Relaxed structures from a DFT study of these cases:
- Sn in place of one Ni atom in the top plane of the ferromagnetic Ni(111) surface
- Sn in place of one Ni atom 2.0 Å below the ferromagnetic Ni(111) surface
- Sn in place of one Ni atom 4.0 Å below the ferromagnetic Ni(111) surface

They can include metastable forms, forms that only their symmetry keeps from distorting, and reference structures, such as a clean host or a free molecule. Many lattices were held, and may come from another functional. Learned potentials proposed many of the starting structures, and made any amorphous part.

A slab (53 Ni and 1 Sn atoms, net moment 29.3 μB), relaxed in rev-vdW-DF2 with the first 18 atoms held:
54
Lattice="7.4071 0 0 -3.7035 6.4147 0 0 0 23.6" pbc="T T F"
Ni 0 1.425 5.5
Ni 2.469 1.425 5.5
Ni 4.938 1.425 5.5
Ni -1.234 3.564 5.5
Ni 1.234 3.564 5.5
Ni 3.703 3.564 5.5
Ni -2.469 5.702 5.5
Ni 0 5.702 5.5
Ni 2.469 5.702 5.5
Ni 1.234 0.713 7.516
Ni 3.704 0.713 7.516
Ni 6.172 0.713 7.516
Ni 0 2.851 7.516
Ni 2.469 2.851 7.516
Ni 4.938 2.851 7.516
Ni -1.234 4.989 7.516
Ni 1.234 4.989 7.516
Ni 3.704 4.989 7.516
Ni 0 0.002 9.531
Ni 2.469 0 9.528
Ni 4.938 0.002 9.531
Ni -1.235 2.139 9.536
Ni 1.233 2.137 9.531
Ni 3.705 2.137 9.53
Ni -2.467 4.276 9.531
Ni -0.002 4.276 9.53
Ni 2.469 4.277 9.53
Ni 2.469 1.426 11.543
Ni 1.234 3.564 11.54
Ni 3.703 3.564 11.54
Ni -2.469 5.702 11.543
Ni 0 5.702 11.543
Ni 2.469 5.703 11.54
Ni -0.001 1.427 11.555
Ni 4.939 1.427 11.555
Ni -1.235 3.563 11.555
Ni 2.469 2.854 13.55
Ni 1.235 4.989 13.55
Ni 3.701 4.989 13.55
Ni 1.232 0.715 13.56
Ni 3.705 0.715 13.56
Ni 6.172 0.722 13.575
Ni -0.008 2.848 13.575
Ni 4.945 2.848 13.575
Ni -1.235 4.988 13.56
Ni 2.468 4.278 15.538
Ni 2.468 0.002 15.551
Ni 1.271 2.137 15.556
Ni 3.664 2.137 15.556
Ni -2.486 4.314 15.556
Ni 0.015 4.314 15.556
Ni -3.683 6.386 15.555
Ni 1.211 6.386 15.556
Sn -1.236 2.141 16.146

A slab (53 Ni and 1 Sn atoms, net moment 29 μB), relaxed in rev-vdW-DF2 with the first 18 atoms held:
54
Lattice="7.4071 0 0 -3.7035 6.4147 0 0 0 23.6" pbc="T T F"
Ni 0 1.425 5.5
Ni 2.469 1.425 5.5
Ni 4.938 1.425 5.5
Ni -1.234 3.564 5.5
Ni 1.234 3.564 5.5
Ni 3.703 3.564 5.5
Ni -2.469 5.702 5.5
Ni 0 5.702 5.5
Ni 2.469 5.702 5.5
Ni 1.234 0.713 7.516
Ni 3.704 0.713 7.516
Ni 6.172 0.713 7.516
Ni 0 2.851 7.516
Ni 2.469 2.851 7.516
Ni 4.938 2.851 7.516
Ni -1.234 4.989 7.516
Ni 1.234 4.989 7.516
Ni 3.704 4.989 7.516
Ni 2.469 0 9.542
Ni -1.235 2.141 9.531
Ni 1.241 2.142 9.522
Ni 3.697 2.142 9.522
Ni -2.469 4.277 9.542
Ni -0.001 4.277 9.541
Ni 2.469 4.269 9.522
Ni -3.701 6.414 9.531
Ni 1.232 6.414 9.531
Ni 0.027 1.442 11.52
Ni 4.909 1.442 11.52
Ni 2.468 5.67 11.52
Ni 2.468 1.43 11.561
Ni -1.235 3.567 11.575
Ni 1.238 3.562 11.561
Ni 3.699 3.562 11.561
Ni -2.467 5.701 11.575
Ni -0.003 5.701 11.575
Ni 1.283 0.711 13.612
Ni 3.654 0.711 13.611
Ni 0.021 2.895 13.611
Ni 2.468 2.852 13.597
Ni 4.915 2.895 13.611
Ni 1.207 4.949 13.611
Ni 3.73 4.949 13.611
Ni -1.235 4.99 13.612
Sn 6.172 0.713 13.656
Ni 1.233 2.138 15.613
Ni 3.705 2.138 15.613
Ni -2.464 4.279 15.626
Ni -0.005 4.28 15.627
Ni 2.469 4.279 15.613
Ni -1.234 6.41 15.627
Ni -1.235 2.182 15.743
Ni -3.666 6.394 15.743
Ni 1.198 6.394 15.744

A slab (53 Ni and 1 Sn atoms, net moment 29.1 μB), relaxed in rev-vdW-DF2 with the first 18 atoms held:
54
Lattice="7.4071 0 0 -3.7035 6.4147 0 0 0 23.6" pbc="T T F"
Ni 0 1.425 5.5
Ni 2.469 1.425 5.5
Ni 4.938 1.425 5.5
Ni -1.234 3.564 5.5
Ni 1.234 3.564 5.5
Ni 3.703 3.564 5.5
Ni -2.469 5.702 5.5
Ni 0 5.702 5.5
Ni 2.469 5.702 5.5
Ni 1.234 0.713 7.516
Ni 3.704 0.713 7.516
Ni 6.172 0.713 7.516
Ni 0 2.851 7.516
Ni 2.469 2.851 7.516
Ni 4.938 2.851 7.516
Ni -1.234 4.989 7.516
Ni 1.234 4.989 7.516
Ni 3.704 4.989 7.516
Ni 1.234 2.142 9.544
Ni -1.205 2.156 9.499
Ni 3.672 2.156 9.498
Ni 0.002 4.275 9.544
Ni 2.466 4.275 9.544
Ni 1.234 6.38 9.499
Ni -2.47 4.282 9.555
Ni -3.7 6.413 9.555
Ni -1.239 6.413 9.555
Ni 0.051 1.424 11.598
Ni 2.414 1.424 11.598
Sn 4.936 1.426 11.61
Ni -1.211 3.611 11.598
Ni 1.233 3.564 11.583
Ni 3.677 3.611 11.598
Ni -2.47 5.702 11.606
Ni -0.03 5.657 11.598
Ni 2.496 5.657 11.598
Ni 0 2.852 13.629
Ni 2.465 2.852 13.629
Ni 1.233 4.987 13.629
Ni 1.233 0.705 13.654
Ni 3.667 0.693 13.717
Ni 6.205 0.693 13.717
Ni 4.936 2.891 13.717
Ni -1.243 4.994 13.654
Ni 3.709 4.994 13.654
Ni 1.233 2.139 15.633
Ni -0.001 4.277 15.633
Ni 2.467 4.276 15.633
Ni -1.23 2.142 15.67
Ni 3.696 2.142 15.67
Ni -2.47 4.292 15.689
Ni -3.692 6.407 15.69
Ni -1.25 6.407 15.689
Ni 1.233 6.408 15.67
